Relaxed crystal structures

Ba3Ir2H12 (P-3m1), relaxed in r2SCAN:
{"group": "P-3m1", "cell": {"a": 5.481, "c": 8.886}, "sites": [["Ba", "1a", 0, 0, 0], ["Ba", "2d", "1/3", "2/3", 0.3592], ["Ir", "2d", "1/3", "2/3", 0.7596], ["H", "6i", 0.1866, 0.8134, 0.6529], ["H", "6i", 0.4732, 0.5268, 0.8717]]}

Ba2PtH6 (Cmce), relaxed in r2SCAN:
{"group": "Cmce", "cell": {"a": 14.628, "b": 6.278, "c": 6.286}, "sites": [["Ba", "8d", 0.3537, 0, 0], ["Pt", "4a", 0, 0, 0], ["H", "16g", 0.0797, 0.1281, 0.1286], ["H", "8e", 0.25, 0.2562, 0.25]]}

Ba2Pt3H12 (I4/mmm), relaxed in r2SCAN:
{"group": "I4/mmm", "cell": {"a": 5.056, "c": 16.108}, "sites": [["Ba", "4e", 0, 0, 0.3718], ["Pt", "2a", 0, 0, 0], ["Pt", "4e", 0, 0, 0.1655], ["H", "8h", 0.2304, 0.2304, 0], ["H", "16n", 0, 0.3239, 0.1669]]}

BaPd3H6 (P6/mmm), relaxed in r2SCAN:
{"group": "P6/mmm", "cell": {"a": 6.225, "c": 3.954}, "sites": [["Ba", "1a", 0, 0, 0], ["Pd", "3g", 0.5, 0, 0.5], ["H", "6m", 0.1883, 0.3766, 0.5]]}

BaPt3H6 (P6/mmm), relaxed in r2SCAN:
{"group": "P6/mmm", "cell": {"a": 6.169, "c": 4.137}, "sites": [["Ba", "1a", 0, 0, 0], ["Pt", "3g", 0.5, 0, 0.5], ["H", "6m", 0.1847, 0.3694, 0.5]]}

BaAu2H8 (I4/mmm), relaxed in r2SCAN:
{"group": "I4/mmm", "cell": {"a": 7.29, "c": 6.228}, "sites": [["Ba", "2a", 0, 0, 0], ["Au", "4c", 0, 0.5, 0], ["H", "16l", 0.162, 0.3458, 0]]}

BaFeH8 (I-4m2), relaxed in r2SCAN:
{"group": "I-4m2", "cell": {"a": 5.007, "c": 7.401}, "sites": [["Ba", "2b", 0, 0, 0.5], ["Fe", "2a", 0, 0, 0], ["H", "8i", 0.1968, 0, 0.1525], ["H", "8i", 0.2849, 0, 0.9354]]}
